Relaxed structures from a DFT study of these cases:
- Ti on Ga's site with added H near the interface of amorphous Al2O3 on amorphous InGaZnO4
- Ti on Ga's site near the interface of amorphous Al2O3 on amorphous InGaZnO4

They can include metastable forms and reference structures, such as a clean host or a free molecule. Learned potentials proposed many of the starting structures, and made any amorphous part.

A periodic cell (Al52Ga19In20O158TiZn20, net moment 1 μB), relaxed in r2SCAN:
270
Lattice="11 0 0 0 11 0 0 0 25.6374" pbc="T T T"
O 7.581 9.485 0.21
O 0.286 9.917 0.231
Ga 8.297 3.759 0.31
In 2.573 3.947 0.495
O 5.706 7.184 0.646
Zn 6.966 0.258 0.691
Zn 3.558 0.535 0.683
Ga 5.694 5.298 1.076
O 8.971 5.332 1.091
In 3.579 7.514 1.081
O 1.392 7.719 1.126
In 9.416 9.088 1.051
O 5.849 3.226 1.17
In 10.952 6.143 1.171
O 3.839 5.386 1.308
O 3.09 2.199 1.641
O 9.078 2.662 1.598
Zn 10.98 2.89 1.635
O 3.345 9.81 1.597
O 0.41 0.97 1.736
Zn 1.467 9.638 1.841
O 0.938 4.462 2.171
O 5.827 0.289 2.346
O 8.79 10.613 2.441
O 9.64 7.544 2.535
Ga 5.793 2.12 2.574
O 6.398 5.545 2.86
Zn 8.45 5.813 2.959
Ga 10.365 0.303 3.082
O 4.297 7.692 3.089
Ga 2.839 2.018 3.436
Zn 8.849 2.878 3.501
O 0.393 9.727 3.49
In 4.27 9.872 3.498
O 1.047 6.717 3.689
O 7.154 2.1 3.829
O 4.589 2.686 3.896
Zn 4.991 4.697 3.973
Ga 1.325 4.876 3.963
Ga 10.729 7.979 3.976
In 7.374 10.916 4.119
O 2.908 0.36 4.174
O 9.384 4.546 4.245
Zn 2.868 7.118 4.268
In 6.04 7.315 4.295
O 1.642 3.01 4.373
O 10.104 1.476 4.475
O 6.033 9.376 4.45
O 3.205 5.191 4.563
O 7.937 6.87 5.008
Zn 1.591 10.177 5.031
O 2.948 8.824 5.135
Ga 5.72 2.424 5.496
O 6.175 4.232 5.543
O 8.765 10.06 5.466
Zn 0.1 2.967 5.644
O 10.667 8.13 5.781
O 6.544 0.87 5.923
O 0.841 4.916 5.889
In 8.334 4.965 5.976
O 5.051 6.828 6.131
In 2.77 4.032 6.347
In 9.758 0.559 6.471
O 4.135 2.355 6.609
In 8.664 8.231 6.582
O 0.827 10.759 6.73
Zn 0.294 6.535 6.752
O 9.691 2.666 7.012
In 3.847 8.273 6.956
Zn 2.7 0.909 7.064
O 1.483 2.532 7.174
Zn 5.717 5.402 7.303
O 4.123 10.375 7.306
O 9.42 6.297 7.404
O 1.732 7.675 7.642
In 6.344 10.803 7.653
O 7.427 4.453 7.814
O 7.025 8.793 7.787
Ga 0.785 9.292 7.879
O 3.989 4.537 8.04
O 8.416 0.425 8.123
Ga 4.385 2.632 8.548
In 8.07 2.56 8.522
O 6.063 1.866 8.649
O 10.094 9.042 8.628
In 0.226 3.058 8.783
Zn 8.563 5.51 9.04
O 3.282 1.139 9.095
O 4.153 8.313 9.104
Ga 3.851 10.218 9.206
O 5.855 6.111 9.296
O 1.915 9.761 9.361
O 10.912 1.14 9.556
Zn 2.18 7.679 9.64
In 6.308 8.141 9.645
O 9.435 3.808 9.668
Ga 4.353 5.226 9.813
O 5.67 10.388 9.794
O 1.685 3.916 10.006
In 9.334 10.906 9.966
Zn 1.608 0.53 10.106
Ga 9.962 7.9 10.141
O 8.296 7.053 10.24
O 4.465 3.428 10.341
O 0.471 6.926 10.417
Zn 6.114 1.227 10.554
O 8.05 1.495 10.58
O 3.181 6.358 10.731
Ga 2.858 3.011 11.221
O 9.767 9.366 11.309
In 1.108 5.277 11.599
O 2.17 1.393 11.701
In 9.181 2.813 11.727
O 5.88 8.552 11.946
O 3.375 9.328 11.851
Zn 7.577 6.266 11.999
Ti 4.253 7.402 11.962
O 5.191 1.232 12.226
O 10.963 3.607 12.286
O 5.511 6.115 12.279
O 8.141 4.516 12.406
Zn 4.995 10.339 12.381
O 2.804 4.255 12.553
O 10.101 1.036 12.771
Ga 0.915 1.286 13.031
Ga 9.793 8.959 13.107
O 8.305 7.76 13.223
Ga 2.242 9.184 13.298
Zn 4.372 4.847 13.4
O 0.562 8.281 13.413
O 3.337 7.303 13.466
O 0.499 5.619 13.623
Ga 5.929 2.011 13.682
O 7.778 2.16 13.757
Ga 6.679 8.432 13.752
O 1.523 10.785 13.928
O 5.875 3.819 14.01
Al 0.058 3.981 14.083
Al 7.754 4.04 14.057
O 6.249 10.191 14.066
O 0.996 2.504 14.353
Al 0.628 6.98 14.641
O 9.501 9.929 14.617
In 9.314 1.062 14.791
O 9.431 3.763 14.854
O 7.481 5.571 15.03
O 3.102 9.201 15.042
O 5.736 7.611 15.226
O 4.138 5.693 15.34
Al 3.668 7.499 15.345
O 5.32 1.441 15.376
O 10.214 7.237 15.633
O 1.991 6.764 15.685
Al 1.97 10.434 15.66
Al 6.192 10.924 15.671
O 3.085 3.4 15.834
Al 5.841 5.683 15.811
Al 1.423 2.519 16.089
O 0.674 4.271 16.066
Al 2.466 5.047 16.074
Al 8.645 6.489 16.054
Al 9.839 8.976 16.09
O 7.832 0.304 16.226
O 2.27 0.999 16.315
Al 4.607 2.755 16.413
O 8.191 8.244 16.364
O 0.489 9.659 16.371
O 10.548 1.865 16.494
Al 9.819 3.562 16.674
O 5.757 4.095 16.765
O 5.528 9.746 16.791
Al 6.519 8.217 16.928
O 8.079 2.797 17.248
O 8.931 5.137 17.193
O 3.95 7.665 17.288
O 6.655 6.387 17.359
Al 7.285 4.314 17.624
O 2.742 10.151 17.673
Al 7.902 1.141 17.782
O 2.519 5.221 17.846
O 4.307 1.937 17.934
Al 4.204 9.306 17.862
Al 2.646 1.057 18.148
O 1.552 2.588 18.06
Al 0.997 9.583 18.082
Al 2.738 6.875 18.348
O 10.325 3.513 18.499
O 10.188 9.096 18.542
O 6.487 0.522 18.647
Al 10.892 1.786 18.628
Al 1.157 4.309 18.64
O 1.378 7.947 18.563
O 6.739 8.497 18.71
O 0.887 0.208 18.823
O 9.329 0.807 18.759
O 0.119 5.751 18.883
Al 7.204 6.783 19.143
Al 9.46 5.046 19.213
O 7.471 4.739 19.331
O 8.943 6.836 19.326
Al 10.696 7.438 19.272
Al 5.125 1.508 19.476
O 4.553 9.339 19.639
Al 9.481 10.296 19.657
Al 6.385 9.962 19.798
O 3.344 0.88 19.887
O 3.465 6.738 19.953
O 1.878 4.249 20.343
O 5.952 6.385 20.346
O 0.452 1.919 20.44
O 5.998 2.797 20.453
O 7.997 10.168 20.514
Al 0.98 0.204 20.716
Al 6.158 4.62 20.787
Al 4.851 7.758 20.754
O 2.067 9.758 20.843
O 5.571 0.347 20.881
O 9.776 4.709 20.942
O 0.11 7.478 20.999
Al 3.76 10.466 20.956
Al 2.954 5.473 21.066
O 10.452 10.369 21.081
Al 1.299 3.001 21.476
O 6.208 8.772 21.459
O 4.382 4.567 21.63
Al 6.603 1.654 21.823
Al 0.061 5.785 21.815
Al 1.665 8.177 21.775
O 3.618 8.256 22.009
Al 7.594 9.613 22.144
O 8.27 2.339 22.249
O 1.831 6.286 22.158
O 7.192 4.856 22.298
Al 8.875 4.195 22.39
O 1.007 0.475 22.53
O 2.697 2.459 22.493
O 0.445 3.983 22.637
O 3.871 10.935 22.763
Al 4.147 3.369 22.917
Al 10.613 10.246 22.873
O 6.986 0.099 23.007
O 9.067 9.079 22.991
O 5.614 2.398 23.125
O 9.788 5.943 23.088
Al 2.475 0.861 23.31
O 0.772 8.862 23.273
O 5.027 6.437 23.58
Al 4.149 7.908 23.636
Al 6.581 5.76 23.707
Al 9.281 7.464 23.766
Al 5.353 10.829 23.751
Al 8.714 1.73 23.873
O 10.005 0.535 24.182
O 9.318 3.547 24.199
O 7.581 7.167 24.188
O 5.365 9.121 24.248
Al 0.103 3.943 24.333
O 4.06 3.477 24.683
O 2.833 8.047 24.764
O 2.156 0.542 24.969
Al 5.716 2.644 25.022
Al 1.049 8.396 25.012
O 6.695 4.607 25.09
O 5.201 0.813 25.232
O 7.507 1.955 25.175
O 0.997 5.158 25.213
O 10.272 7.666 25.227
Al 6.564 8.225 25.203
O 0.587 2.581 25.34
Al 0.45 0.748 25.505

A periodic cell (Al52Ga19In20O158TiZn20, charge +1), relaxed in r2SCAN:
270
Lattice="11 0 0 0 11 0 0 0 25.6374" pbc="T T T"
O 7.577 9.482 0.228
O 0.282 9.917 0.247
Ga 8.303 3.752 0.317
In 2.578 3.947 0.502
Zn 6.95 0.254 0.683
Zn 3.554 0.539 0.682
O 5.706 7.187 0.664
Ga 5.698 5.301 1.078
O 8.972 5.329 1.1
In 3.578 7.509 1.089
O 1.392 7.719 1.144
In 9.414 9.087 1.056
O 5.854 3.229 1.179
In 10.952 6.141 1.169
O 3.844 5.381 1.334
O 9.089 2.661 1.613
Zn 10.994 2.894 1.645
O 3.347 9.819 1.61
O 0.417 0.97 1.749
O 3.091 2.199 1.651
Zn 1.47 9.643 1.845
O 0.935 4.474 2.189
O 5.835 0.288 2.361
O 9.646 7.542 2.542
O 8.799 10.601 2.467
Ga 5.798 2.12 2.578
O 6.395 5.555 2.871
Zn 8.45 5.812 2.955
Ga 10.372 0.304 3.091
O 4.292 7.697 3.1
Ga 2.842 2.02 3.445
Zn 8.857 2.878 3.51
O 0.404 9.729 3.503
In 4.275 9.88 3.502
O 1.055 6.713 3.731
O 7.157 2.105 3.837
O 4.594 2.687 3.898
Zn 4.974 4.697 3.959
Ga 1.339 4.869 3.983
Ga 10.739 7.981 3.974
In 7.376 10.923 4.124
O 2.922 0.368 4.199
O 9.363 4.551 4.262
Zn 2.874 7.119 4.289
In 6.032 7.321 4.289
O 1.631 3.005 4.368
O 10.105 1.467 4.494
O 6.032 9.384 4.467
O 3.204 5.185 4.593
O 7.924 6.889 5.006
Zn 1.602 10.181 5.036
O 2.959 8.831 5.15
Ga 5.723 2.431 5.495
O 6.159 4.247 5.536
O 8.761 10.065 5.48
Zn 0.13 2.944 5.662
O 10.654 8.13 5.779
O 6.579 0.895 5.94
O 0.851 4.902 5.921
In 8.286 4.985 5.963
O 5.046 6.826 6.124
In 2.794 4.059 6.412
In 9.767 0.542 6.486
O 4.152 2.353 6.609
In 8.659 8.236 6.576
Zn 0.274 6.532 6.73
O 0.831 10.753 6.733
O 9.733 2.624 7.04
In 3.87 8.275 6.958
Zn 2.743 0.925 7.068
O 1.509 2.521 7.182
Zn 5.66 5.366 7.313
O 4.148 10.373 7.316
O 9.393 6.303 7.395
O 1.735 7.68 7.614
In 6.352 10.819 7.659
O 7.434 4.403 7.787
O 7.025 8.812 7.773
Ga 0.802 9.298 7.889
O 8.428 0.406 8.145
O 4.009 4.516 8.101
In 8.079 2.539 8.521
Ga 4.402 2.676 8.565
O 10.107 9.044 8.618
O 6.067 1.853 8.661
In 0.224 3.032 8.78
Zn 8.529 5.498 9.019
O 3.317 1.14 9.109
O 4.171 8.306 9.115
O 5.925 6.117 9.192
Ga 3.868 10.214 9.21
O 1.94 9.749 9.361
O 10.934 1.104 9.53
Zn 2.183 7.596 9.571
In 6.319 8.134 9.617
O 9.431 3.803 9.662
O 5.688 10.359 9.827
O 1.672 3.867 10.004
In 9.347 10.919 9.995
Zn 1.635 0.528 10.097
Ga 4.635 5.244 10.149
Ga 9.965 7.894 10.116
O 8.292 7.068 10.21
O 4.522 3.39 10.393
O 0.451 6.893 10.369
Zn 6.101 1.236 10.563
O 8.048 1.493 10.585
O 3.152 6.357 10.716
Ga 2.868 3 11.207
O 9.755 9.353 11.293
In 1.106 5.257 11.569
O 2.177 1.381 11.701
In 9.162 2.825 11.736
O 5.427 5.936 11.882
Zn 7.539 6.272 11.944
Ti 4.186 7.451 11.909
O 3.367 9.313 11.878
O 5.874 8.454 11.991
O 5.201 1.195 12.24
O 10.957 3.594 12.283
O 8.133 4.542 12.392
Zn 5.035 10.304 12.412
O 2.8 4.253 12.529
O 10.091 1.03 12.749
Ga 0.9 1.322 13.015
Ga 9.782 8.948 13.094
O 8.301 7.743 13.198
Ga 2.189 9.258 13.291
Zn 4.343 4.879 13.402
O 0.57 8.284 13.381
O 3.473 7.207 13.464
O 0.489 5.63 13.584
Ga 5.922 2.036 13.674
O 7.776 2.182 13.745
Ga 6.706 8.421 13.799
O 1.496 10.825 13.947
O 5.867 3.85 13.971
Al 7.75 4.064 14.047
Al 0.056 3.998 14.082
O 6.263 10.179 14.071
O 0.999 2.525 14.342
Al 0.626 6.979 14.617
O 9.493 9.924 14.596
In 9.311 1.065 14.782
O 9.425 3.786 14.844
O 7.469 5.589 15.021
O 3.077 9.182 14.99
O 5.734 7.609 15.234
Al 3.679 7.493 15.348
O 5.326 1.45 15.366
O 4.147 5.684 15.366
O 1.997 6.76 15.643
O 10.211 7.242 15.606
Al 1.977 10.434 15.679
Al 6.195 10.932 15.673
O 3.084 3.403 15.831
Al 5.844 5.68 15.838
O 0.671 4.283 16.048
Al 8.649 6.486 16.047
Al 1.419 2.524 16.081
Al 2.463 5.048 16.074
Al 9.836 8.978 16.076
O 7.838 0.302 16.22
O 2.274 1.008 16.311
O 8.187 8.243 16.347
Al 4.604 2.755 16.413
O 0.482 9.659 16.364
O 10.546 1.872 16.467
Al 9.816 3.565 16.668
O 5.771 4.084 16.763
O 5.524 9.747 16.785
Al 6.522 8.22 16.939
O 8.087 2.791 17.245
O 8.925 5.137 17.186
O 3.94 7.671 17.281
O 6.648 6.392 17.368
Al 7.292 4.3 17.635
O 2.736 10.143 17.635
Al 7.909 1.137 17.782
O 2.51 5.229 17.842
O 4.309 1.937 17.931
Al 4.202 9.309 17.865
Al 2.643 1.064 18.145
O 1.547 2.594 18.054
Al 0.987 9.582 18.079
Al 2.739 6.878 18.356
O 10.325 3.515 18.495
O 10.187 9.097 18.546
O 6.49 0.522 18.645
Al 10.896 1.79 18.64
Al 1.158 4.312 18.648
O 1.378 7.95 18.563
O 6.744 8.502 18.714
O 0.899 0.209 18.819
O 9.338 0.805 18.756
O 0.118 5.752 18.889
Al 9.461 5.047 19.221
Al 7.206 6.784 19.15
O 7.476 4.738 19.336
O 8.944 6.837 19.327
Al 10.696 7.44 19.279
Al 5.128 1.51 19.476
O 4.551 9.341 19.638
Al 9.48 10.296 19.662
Al 6.386 9.966 19.804
O 3.346 0.877 19.879
O 3.468 6.738 19.956
O 1.882 4.248 20.347
O 0.458 1.919 20.441
O 5.955 6.386 20.353
O 5.998 2.799 20.458
O 7.997 10.175 20.52
Al 0.984 0.202 20.718
Al 6.159 4.621 20.796
Al 4.852 7.759 20.76
O 2.072 9.758 20.85
O 5.571 0.35 20.882
O 9.778 4.71 20.948
O 0.112 7.48 21.006
Al 3.763 10.471 20.958
Al 2.955 5.474 21.073
O 10.456 10.367 21.082
Al 1.302 3.001 21.481
O 6.207 8.778 21.461
O 4.385 4.572 21.64
Al 6.604 1.657 21.828
Al 0.062 5.786 21.822
Al 1.667 8.177 21.782
O 3.619 8.249 22.017
Al 7.595 9.615 22.149
O 1.831 6.285 22.165
O 8.272 2.341 22.258
O 7.195 4.856 22.306
Al 8.879 4.196 22.397
O 1.006 0.478 22.533
O 2.699 2.459 22.501
O 0.444 3.979 22.644
O 3.872 10.936 22.766
Al 4.148 3.372 22.925
Al 10.615 10.247 22.875
O 6.987 0.102 23.014
O 9.068 9.081 22.998
O 5.616 2.4 23.134
O 9.791 5.942 23.097
Al 2.474 0.859 23.313
O 0.774 8.864 23.282
O 5.031 6.439 23.606
Al 4.149 7.908 23.646
Al 6.586 5.76 23.715
Al 9.284 7.465 23.771
Al 5.352 10.83 23.754
Al 8.714 1.727 23.88
O 10.008 0.535 24.193
O 9.321 3.544 24.213
O 7.584 7.168 24.201
Al 0.107 3.94 24.339
O 5.364 9.124 24.258
O 4.064 3.479 24.693
O 2.833 8.048 24.779
O 2.152 0.536 24.973
Al 5.72 2.648 25.027
Al 1.05 8.398 25.02
O 6.699 4.608 25.101
O 5.202 0.813 25.241
O 7.509 1.955 25.187
O 1.003 5.155 25.221
O 10.273 7.666 25.237
Al 6.562 8.223 25.21
O 0.594 2.582 25.354
Al 0.448 0.748 25.511

A periodic cell (Al52Ga19In20O158TiZn20, charge +1), relaxed in r2SCAN:
270
Lattice="11 0 0 0 11 0 0 0 25.6374" pbc="T T T"
O 7.58 9.477 0.227
O 0.284 9.912 0.245
Ga 8.306 3.746 0.308
In 2.583 3.943 0.494
Zn 6.946 0.249 0.674
Zn 3.555 0.531 0.672
O 5.715 7.185 0.667
Ga 5.703 5.298 1.076
O 8.979 5.319 1.099
In 3.586 7.507 1.081
O 1.397 7.712 1.137
In 9.416 9.081 1.053
O 5.856 3.223 1.179
In 10.956 6.137 1.16
O 3.848 5.378 1.328
O 3.096 2.193 1.646
O 9.085 2.653 1.609
Zn 10.989 2.889 1.631
O 3.349 9.814 1.609
O 0.421 0.968 1.745
Zn 1.472 9.633 1.84
O 0.935 4.463 2.184
O 5.839 0.281 2.36
O 9.644 7.536 2.544
O 8.804 10.593 2.471
Ga 5.802 2.112 2.576
O 6.405 5.55 2.872
Zn 8.458 5.802 2.953
Ga 10.377 0.301 3.086
O 4.306 7.693 3.095
Ga 2.847 2.011 3.436
Zn 8.853 2.872 3.503
O 0.405 9.723 3.498
In 4.282 9.873 3.499
O 1.056 6.713 3.717
O 7.158 2.096 3.841
O 4.598 2.681 3.901
Zn 4.992 4.69 3.961
Ga 1.337 4.872 3.967
Ga 10.737 7.978 3.975
In 7.383 10.911 4.124
O 2.925 0.362 4.197
O 9.374 4.539 4.26
Zn 2.878 7.116 4.268
In 6.046 7.315 4.292
O 1.656 3.006 4.382
O 10.113 1.464 4.491
O 6.037 9.377 4.469
O 3.213 5.186 4.573
O 7.933 6.877 5.026
Zn 1.602 10.173 5.028
O 2.956 8.821 5.14
Ga 5.735 2.42 5.493
O 6.175 4.233 5.544
O 8.762 10.058 5.492
Zn 0.11 2.953 5.646
O 10.665 8.126 5.782
O 6.573 0.877 5.939
O 0.848 4.901 5.899
In 8.322 4.973 5.976
O 5.058 6.827 6.13
In 2.78 4.014 6.343
In 9.765 0.549 6.486
O 4.152 2.347 6.612
In 8.673 8.228 6.596
Zn 0.299 6.529 6.737
O 0.829 10.747 6.724
O 9.712 2.642 7.025
In 3.858 8.27 6.952
Zn 2.721 0.901 7.063
O 1.498 2.515 7.175
Zn 5.714 5.392 7.3
O 4.137 10.368 7.301
O 9.425 6.288 7.403
O 1.737 7.671 7.63
In 6.362 10.794 7.655
O 7.437 4.439 7.81
O 7.036 8.784 7.797
Ga 0.791 9.284 7.873
O 3.991 4.531 8.035
O 8.432 0.411 8.142
In 8.08 2.55 8.527
Ga 4.397 2.626 8.55
O 10.1 9.032 8.614
O 6.076 1.862 8.656
In 0.237 3.039 8.785
Zn 8.57 5.497 9.042
O 3.303 1.122 9.093
O 4.163 8.307 9.095
Ga 3.867 10.208 9.202
O 5.856 6.104 9.276
O 1.925 9.749 9.348
O 10.944 1.104 9.509
Zn 2.177 7.67 9.629
In 6.309 8.13 9.65
O 9.447 3.796 9.662
Ga 4.358 5.223 9.814
O 5.695 10.375 9.772
O 1.684 3.914 9.996
In 9.357 10.921 9.992
Zn 1.633 0.513 10.109
Ga 9.959 7.897 10.13
O 8.294 7.051 10.224
O 4.463 3.425 10.334
O 0.461 6.916 10.394
Zn 6.124 1.211 10.555
O 8.06 1.494 10.577
O 3.175 6.358 10.712
Ga 2.857 3.017 11.221
O 9.755 9.361 11.295
In 1.097 5.275 11.594
O 2.172 1.396 11.691
In 9.174 2.809 11.751
O 3.381 9.332 11.834
Ti 4.252 7.4 11.946
O 5.887 8.545 11.927
Zn 7.572 6.273 12.005
O 5.198 1.223 12.215
O 5.505 6.103 12.238
O 10.966 3.599 12.281
O 8.144 4.525 12.393
Zn 4.99 10.332 12.405
O 2.804 4.268 12.541
O 10.107 1.014 12.742
Ga 0.917 1.28 13.024
Ga 9.799 8.966 13.106
O 8.308 7.77 13.203
Ga 2.248 9.183 13.289
Zn 4.371 4.849 13.405
O 0.565 8.28 13.391
O 3.344 7.306 13.451
O 0.484 5.625 13.604
Ga 5.938 2.012 13.67
O 7.791 2.162 13.724
Ga 6.689 8.434 13.754
O 1.531 10.782 13.916
O 5.884 3.819 13.988
Al 7.755 4.049 14.049
Al 0.063 3.985 14.088
O 6.247 10.191 14.056
O 0.994 2.499 14.34
Al 0.625 6.982 14.63
O 9.506 9.932 14.614
In 9.319 1.065 14.786
O 9.428 3.758 14.843
O 7.482 5.583 15.014
O 3.113 9.204 15.025
O 5.739 7.616 15.215
O 4.146 5.697 15.327
Al 3.672 7.502 15.34
O 5.325 1.445 15.36
O 10.214 7.243 15.623
O 1.994 6.765 15.662
Al 1.982 10.436 15.654
Al 6.191 10.927 15.666
O 3.089 3.404 15.818
Al 5.846 5.691 15.809
O 0.676 4.274 16.035
Al 1.426 2.52 16.079
Al 2.467 5.05 16.063
Al 8.645 6.494 16.052
Al 9.845 8.98 16.097
O 7.832 0.309 16.214
O 2.278 1.003 16.303
Al 4.61 2.758 16.402
O 8.192 8.251 16.353
O 0.5 9.659 16.358
O 10.55 1.867 16.478
Al 9.814 3.559 16.669
O 5.765 4.098 16.75
O 5.529 9.747 16.785
Al 6.524 8.223 16.927
O 8.081 2.796 17.242
O 8.931 5.135 17.182
O 3.95 7.665 17.279
O 6.66 6.394 17.35
Al 7.287 4.311 17.621
O 2.748 10.153 17.658
Al 7.905 1.14 17.776
O 2.516 5.223 17.834
O 4.315 1.942 17.923
Al 4.207 9.305 17.86
O 1.554 2.59 18.047
Al 2.652 1.061 18.139
Al 1.003 9.585 18.07
Al 2.741 6.874 18.345
O 10.329 3.514 18.49
O 10.188 9.096 18.519
O 6.49 0.523 18.643
Al 10.896 1.786 18.627
Al 1.164 4.308 18.642
O 1.383 7.951 18.558
O 6.741 8.499 18.708
O 0.894 0.207 18.816
O 9.334 0.805 18.75
O 0.125 5.75 18.883
Al 7.208 6.784 19.141
Al 9.464 5.048 19.208
O 7.473 4.743 19.326
O 8.948 6.838 19.315
Al 10.701 7.439 19.265
Al 5.131 1.514 19.469
O 4.555 9.341 19.637
Al 9.484 10.291 19.647
Al 6.388 9.965 19.796
O 3.351 0.886 19.876
O 3.469 6.735 19.948
O 1.887 4.244 20.342
O 5.958 6.388 20.348
O 0.458 1.917 20.434
O 6 2.802 20.453
O 8.002 10.166 20.51
Al 0.983 0.201 20.71
Al 6.162 4.624 20.789
Al 4.853 7.761 20.751
O 2.078 9.76 20.847
O 5.576 0.352 20.879
O 9.776 4.713 20.938
Al 3.767 10.477 20.949
O 0.113 7.482 20.994
Al 2.957 5.473 21.066
O 10.457 10.36 21.071
Al 1.303 2.998 21.474
O 6.207 8.778 21.462
O 4.387 4.574 21.639
Al 6.607 1.659 21.82
Al 0.06 5.787 21.809
Al 1.67 8.175 21.772
O 3.619 8.237 22.013
Al 7.599 9.613 22.14
O 1.828 6.281 22.157
O 8.275 2.34 22.251
O 7.198 4.854 22.302
Al 8.883 4.193 22.389
O 1.004 0.474 22.527
O 2.699 2.457 22.498
O 0.438 3.972 22.634
O 3.874 10.933 22.76
Al 4.15 3.368 22.918
Al 10.616 10.241 22.865
O 6.995 0.101 23.01
O 9.07 9.077 22.992
O 5.618 2.396 23.13
O 9.795 5.94 23.091
Al 2.474 0.854 23.305
O 0.775 8.86 23.276
O 5.035 6.436 23.617
Al 4.152 7.906 23.64
Al 6.59 5.756 23.711
Al 5.356 10.828 23.744
Al 9.287 7.462 23.765
Al 8.712 1.719 23.872
O 10.008 0.529 24.188
O 9.322 3.54 24.21
O 7.59 7.163 24.199
Al 0.109 3.934 24.33
O 5.367 9.122 24.255
O 4.067 3.474 24.688
O 2.838 8.049 24.775
O 2.153 0.53 24.966
Al 5.722 2.644 25.022
Al 1.053 8.395 25.013
O 6.703 4.604 25.1
O 5.205 0.808 25.235
O 7.51 1.95 25.182
O 1.006 5.147 25.217
O 10.275 7.662 25.233
Al 6.565 8.218 25.205
O 0.595 2.576 25.347
Al 0.448 0.742 25.503
